Relaxed structures from a DFT study of the etch step (*O)SiF3 + CHF3(g) → *OCHF2 + SiF4(g) (CHF3 breaking the last Si-O back bond; once the site has reacted with 1 HF) on α-quartz SiO2(0001) with 9.7 geminal silanols per nm²

They can include metastable forms, forms that only their symmetry keeps from distorting, and reference structures, such as a clean host or a free molecule. Many lattices were held, and may come from another functional. Learned potentials proposed many of the starting structures, and made any amorphous part.

A slab (1 C, 2 F, 28 H, 82 O and 34 Si atoms), relaxed in r2SCAN+rVV10 with the first 56 atoms held:
147
Lattice="12.8783 0 0 -6.4392 11.153 0 0 0 22.5" pbc="T T F"
O 4.898 0.035 6
H 0.004 0.703 6.009
O 0.299 1.628 6
H 8.283 2.296 6.009
O 8.578 3.221 6
H 3.683 3.89 6.009
O 3.978 4.815 6
H -0.916 5.483 6.009
O -0.621 6.408 6
H 7.363 7.076 6.009
O 7.658 8.001 6
H 2.764 8.669 6.009
O 3.058 9.595 6
H -1.836 10.263 6.009
H 6.634 0.006 6.192
H 2.035 1.599 6.192
H 10.314 3.192 6.192
H 5.714 4.786 6.192
H 1.115 6.379 6.192
H -3.484 7.972 6.192
H 4.794 9.565 6.192
O 7.541 0.274 6.441
O 2.942 1.867 6.441
O -1.658 3.46 6.441
O 6.621 5.053 6.441
O 2.022 6.647 6.441
O -2.578 8.24 6.441
O 5.701 9.833 6.441
Si 4.106 0.968 7.098
Si -0.493 2.562 7.098
Si 7.786 4.155 7.098
Si 3.187 5.748 7.098
Si -1.413 7.341 7.098
Si 6.866 8.935 7.098
Si 2.267 10.528 7.098
O 9.677 0.513 7.697
O 5.077 2.107 7.697
O 0.478 3.7 7.697
O 8.757 5.293 7.697
O 4.157 6.887 7.697
O -0.442 8.48 7.697
O -5.042 10.073 7.697
O -0.869 1.538 8.291
O 7.41 3.131 8.291
O 2.81 4.724 8.291
O -1.789 6.317 8.291
O 6.49 7.911 8.291
O 1.891 9.504 8.291
O -2.709 11.097 8.291
Si 10.744 0.739 8.89
Si 6.144 2.333 8.89
Si 1.545 3.926 8.89
Si -3.054 5.519 8.89
Si 5.225 7.113 8.89
Si 0.625 8.706 8.89
Si -3.974 10.299 8.89
O 6.659 0.912 9.449
O 2.041 2.532 9.542
O 10.301 4.1 9.483
O 5.689 5.685 9.476
O 1.094 7.296 9.508
O -3.509 8.877 9.481
O 4.788 10.468 9.464
O 10.047 1.569 10.086
O 5.475 3.152 10.111
O 0.836 4.774 10.076
O 9.146 6.358 10.099
O 4.523 7.94 10.085
O -0.062 9.547 10.088
O -4.641 11.145 10.091
Si 1.733 1.469 10.729
Si 10.005 3.064 10.691
Si 5.42 4.659 10.694
Si 0.805 6.254 10.712
Si -3.793 7.853 10.7
Si 4.471 9.442 10.672
Si -0.081 11.049 10.663
O 4.886 0.169 11.274
O 0.26 1.677 11.346
O 8.544 3.293 11.338
O 2.999 9.688 11.291
O 3.958 4.84 11.358
O -0.638 6.494 11.406
O 7.637 8.077 11.378
O 7.443 0.13 11.835
O -1.749 3.278 11.829
O 6.554 4.918 11.816
O 1.949 6.453 11.84
O -2.65 8.127 11.821
O 5.566 9.662 11.828
O 2.838 1.651 11.918
Si 2.338 10.609 12.446
Si 4.2 0.997 12.462
Si -0.45 2.586 12.481
Si 7.862 4.235 12.465
Si 3.252 5.76 12.487
Si -1.361 7.437 12.51
Si 6.891 9.019 12.48
O 9.823 0.569 12.946
H -4.068 10.011 12.934
O -5.01 10.225 12.927
O 0.615 3.704 12.955
O 8.939 5.317 12.974
O 4.315 6.844 13.008
O -0.303 8.542 13.035
O 5.176 2.087 13.117
O -2.525 10.995 13.62
O 1.944 9.726 13.741
O -0.86 1.734 13.788
O 7.405 3.377 13.755
O 2.804 4.877 13.776
O -1.843 6.638 13.824
O 6.462 8.157 13.772
Si 10.734 0.864 14.267
Si 6.202 2.47 14.323
Si 1.482 4.09 14.261
Si -3.036 5.636 14.295
Si 5.245 7.235 14.285
Si 0.707 8.838 14.269
H 2.331 0.273 14.868
O -2.16 4.381 14.852
O 1.42 7.544 14.924
C -3.072 11.085 14.852
O 6.999 1.237 14.995
O 6.02 5.998 14.982
O 4.908 10.734 14.993
O 2.089 2.809 15.079
H 10.306 3.526 15.109
H 0.97 6.692 15.119
H 4.506 9.859 15.148
H 6.617 0.367 15.233
O 9.855 1.842 15.248
H -0.415 4.835 15.164
O 0.551 5.017 15.23
H 5.625 5.134 15.211
H 8.899 1.653 15.282
H 7.952 6.277 15.314
H 3.341 7.867 15.269
O 4.291 8.085 15.305
O 5.347 3.393 15.373
O 8.917 6.301 15.431
F -2.999 9.845 15.414
O -0.071 9.767 15.375
H 4.415 3.156 15.478
H -0.973 9.521 15.612
F 4.128 0.748 15.654
H 1.509 2.425 15.743

A slab (1 C, 2 F, 28 H, 82 O and 34 Si atoms), relaxed in r2SCAN+rVV10 with the first 56 atoms held:
147
Lattice="12.8783 0 0 -6.4392 11.153 0 0 0 22.5" pbc="T T F"
O 4.898 0.035 6
H 0.004 0.703 6.009
O 0.299 1.628 6
H 8.283 2.296 6.009
O 8.578 3.221 6
H 3.683 3.89 6.009
O 3.978 4.815 6
H -0.916 5.483 6.009
O -0.621 6.408 6
H 7.363 7.076 6.009
O 7.658 8.001 6
H 2.764 8.669 6.009
O 3.058 9.595 6
H -1.836 10.263 6.009
H 6.634 0.006 6.192
H 2.035 1.599 6.192
H 10.314 3.192 6.192
H 5.714 4.786 6.192
H 1.115 6.379 6.192
H -3.484 7.972 6.192
H 4.794 9.565 6.192
O 7.541 0.274 6.441
O 2.942 1.867 6.441
O -1.658 3.46 6.441
O 6.621 5.053 6.441
O 2.022 6.647 6.441
O -2.578 8.24 6.441
O 5.701 9.833 6.441
Si 4.106 0.968 7.098
Si -0.493 2.562 7.098
Si 7.786 4.155 7.098
Si 3.187 5.748 7.098
Si -1.413 7.341 7.098
Si 6.866 8.935 7.098
Si 2.267 10.528 7.098
O 9.677 0.513 7.697
O 5.077 2.107 7.697
O 0.478 3.7 7.697
O 8.757 5.293 7.697
O 4.157 6.887 7.697
O -0.442 8.48 7.697
O -5.042 10.073 7.697
O -0.869 1.538 8.291
O 7.41 3.131 8.291
O 2.81 4.724 8.291
O -1.789 6.317 8.291
O 6.49 7.911 8.291
O 1.891 9.504 8.291
O -2.709 11.097 8.291
Si 10.744 0.739 8.89
Si 6.144 2.333 8.89
Si 1.545 3.926 8.89
Si -3.054 5.519 8.89
Si 5.225 7.113 8.89
Si 0.625 8.706 8.89
Si -3.974 10.299 8.89
O 6.591 0.908 9.5
O 2.057 2.537 9.548
O 10.301 4.104 9.489
O 5.71 5.698 9.481
O 1.096 7.288 9.484
O -3.473 8.889 9.482
O 4.8 10.465 9.452
O 10.059 1.572 10.091
O 5.474 3.172 10.095
O 0.849 4.773 10.085
O 9.149 6.379 10.096
O 4.478 7.928 10.059
O -0.066 9.533 10.097
O -4.656 11.146 10.078
Si 4.422 9.429 10.632
Si 1.746 1.464 10.726
Si 10.014 3.066 10.697
Si 5.436 4.667 10.693
Si 0.833 6.262 10.703
Si -3.757 7.877 10.71
Si -0.135 11.023 10.706
O 2.94 9.717 11.197
O 0.267 1.697 11.326
O 8.554 3.286 11.347
O 4.838 0.05 11.376
O 3.978 4.858 11.361
O -0.594 6.496 11.425
O 7.683 8.177 11.383
O -1.736 3.295 11.833
O 6.577 4.929 11.807
O 1.991 6.499 11.807
O -2.613 8.107 11.835
O 5.471 9.588 11.833
O 7.404 0.115 11.867
O 2.828 1.609 11.939
Si 2.33 10.6 12.406
Si 4.182 0.972 12.527
Si -0.431 2.603 12.468
Si 7.875 4.239 12.467
Si 3.284 5.807 12.471
Si -1.327 7.425 12.53
Si 6.853 9.054 12.462
O 9.825 0.559 12.898
O -5.137 10.344 12.876
O 5.248 2.096 12.978
O 0.647 3.69 12.979
O 8.964 5.313 12.97
O 4.36 6.886 12.979
O -0.297 8.541 13.094
H -5.576 10.902 13.533
O -0.833 1.698 13.747
O 2.024 9.661 13.684
O 7.412 3.397 13.763
O 2.819 4.959 13.77
O -1.803 6.603 13.834
O 6.514 8.171 13.772
O 3.991 0.148 13.941
Si 10.749 0.831 14.214
Si 6.192 2.461 14.255
Si 1.558 4.082 14.257
Si -3.009 5.615 14.293
Si 5.292 7.236 14.266
Si 0.789 8.809 14.272
H -3.516 9.589 14.335
C -3.19 10.541 14.748
O 6.993 1.238 14.943
O -2.157 4.345 14.854
O 6.054 5.971 14.929
O 1.486 7.497 14.905
O 4.982 10.684 14.865
O 2.322 2.842 14.987
H 10.302 3.497 15.114
H 1.031 6.654 15.123
H 4.562 9.836 15.103
F 2.148 0.074 15.204
H 6.666 0.34 15.162
H 8.906 1.605 15.226
O 9.869 1.763 15.23
H -0.341 4.77 15.21
H 5.632 5.119 15.157
H 4.314 3.155 15.272
O 5.27 3.332 15.289
O 0.62 4.956 15.268
H 7.985 6.245 15.315
H 3.403 7.834 15.293
O 4.35 8.065 15.315
H 1.845 2.096 15.363
O 8.949 6.319 15.413
O 0.124 9.779 15.407
H -0.768 9.604 15.73
F -2.465 10.296 15.893

A slab (1 C, 2 F, 28 H, 82 O and 34 Si atoms), relaxed in r2SCAN+rVV10 with the first 56 atoms held:
147
Lattice="12.8783 0 0 -6.4392 11.153 0 0 0 22.5" pbc="T T F"
O 4.898 0.035 6
H 0.004 0.703 6.009
O 0.299 1.628 6
H 8.283 2.296 6.009
O 8.578 3.222 6
H 3.683 3.89 6.009
O 3.978 4.815 6
H -0.916 5.483 6.009
O -0.621 6.408 6
H 7.363 7.076 6.009
O 7.658 8.001 6
H 2.764 8.669 6.009
O 3.058 9.595 6
H -1.836 10.263 6.009
H 6.634 0.006 6.192
H 2.035 1.599 6.192
H 10.314 3.192 6.192
H 5.714 4.786 6.192
H 1.115 6.379 6.192
H -3.484 7.972 6.192
H 4.794 9.565 6.192
O 7.541 0.274 6.441
O 2.942 1.867 6.441
O -1.658 3.46 6.441
O 6.621 5.054 6.441
O 2.022 6.647 6.441
O -2.578 8.24 6.441
O 5.701 9.833 6.441
Si 4.106 0.968 7.098
Si -0.493 2.562 7.098
Si 7.786 4.155 7.098
Si 3.186 5.748 7.098
Si -1.413 7.342 7.098
Si 6.866 8.935 7.098
Si 2.267 10.528 7.098
O 9.677 0.514 7.697
O 5.077 2.107 7.697
O 0.478 3.7 7.697
O 8.757 5.293 7.697
O 4.157 6.887 7.697
O -0.442 8.48 7.697
O -5.042 10.073 7.697
O -0.869 1.538 8.291
O 7.41 3.131 8.291
O 2.81 4.724 8.291
O -1.789 6.317 8.291
O 6.49 7.911 8.291
O 1.891 9.504 8.291
O -2.709 11.097 8.291
Si 10.744 0.739 8.89
Si 6.144 2.333 8.89
Si 1.545 3.926 8.89
Si -3.054 5.519 8.89
Si 5.224 7.113 8.89
Si 0.625 8.706 8.89
Si -3.974 10.299 8.89
O 6.664 0.914 9.452
O 2.052 2.53 9.538
O 10.3 4.106 9.495
O 5.7 5.692 9.483
O 1.088 7.294 9.512
O -3.481 8.885 9.473
O 4.786 10.469 9.476
O 10.047 1.572 10.084
O 5.481 3.155 10.111
O 0.848 4.767 10.084
O 9.137 6.384 10.093
O 4.485 7.929 10.065
O -0.065 9.546 10.086
O -4.653 11.14 10.088
Si 1.737 1.466 10.721
Si 9.995 3.063 10.693
Si 5.428 4.659 10.694
Si 0.822 6.249 10.717
Si -3.75 7.884 10.713
Si 4.424 9.424 10.658
Si -0.104 11.047 10.657
O 4.854 0.167 11.235
O 2.942 9.691 11.245
O 0.254 1.696 11.317
O 8.532 3.285 11.333
O 3.965 4.835 11.354
O -0.611 6.448 11.435
O 7.722 8.226 11.434
O -1.767 3.278 11.842
O 6.558 4.923 11.82
O 1.974 6.458 11.836
O -2.58 8.108 11.802
O 7.399 0.119 11.855
O 2.815 1.628 11.935
O 5.482 9.583 11.85
Si 2.309 10.598 12.426
Si 4.174 0.943 12.464
Si -0.454 2.591 12.461
Si 7.854 4.219 12.471
Si 3.265 5.751 12.487
Si -1.332 7.405 12.527
Si 6.857 9.063 12.518
O 9.807 0.56 12.907
O 0.607 3.694 12.97
O 8.941 5.287 12.989
O 4.331 6.825 13.021
O -5.226 10.38 13.037
O 5.159 2.04 13.109
O -0.26 8.49 13.061
H -5.835 10.985 13.486
O -2.494 10.929 13.6
O -0.838 1.669 13.737
O 7.386 3.346 13.744
O 1.973 9.709 13.734
O 2.813 4.855 13.765
O -1.838 6.607 13.835
O 6.495 8.12 13.777
Si 10.735 0.82 14.219
Si 6.188 2.426 14.308
Si 1.502 4.061 14.263
Si -3.019 5.594 14.303
Si 5.273 7.204 14.29
Si 0.753 8.807 14.283
O -2.127 4.333 14.833
C -3.023 10.945 14.825
H 2.374 0.099 14.886
O 1.494 7.52 14.93
O 4.97 10.673 14.871
O 7.011 1.203 14.976
O 6.036 5.958 14.983
O 2.118 2.763 15.05
H 10.333 3.495 15.122
H 1.04 6.677 15.147
H 4.557 9.816 15.099
H 6.632 0.338 15.231
O 9.875 1.755 15.247
H -0.376 4.808 15.192
H 5.633 5.095 15.206
H 8.911 1.593 15.254
O 0.591 4.977 15.262
H 7.976 6.219 15.336
H 3.381 7.846 15.286
O 4.332 8.063 15.318
H 4.394 3.112 15.44
O 5.332 3.34 15.366
F -2.9 9.691 15.353
O -0.021 9.719 15.4
O 8.939 6.207 15.47
H -0.939 9.493 15.6
F 4.156 0.612 15.662
H 1.602 2.436 15.793
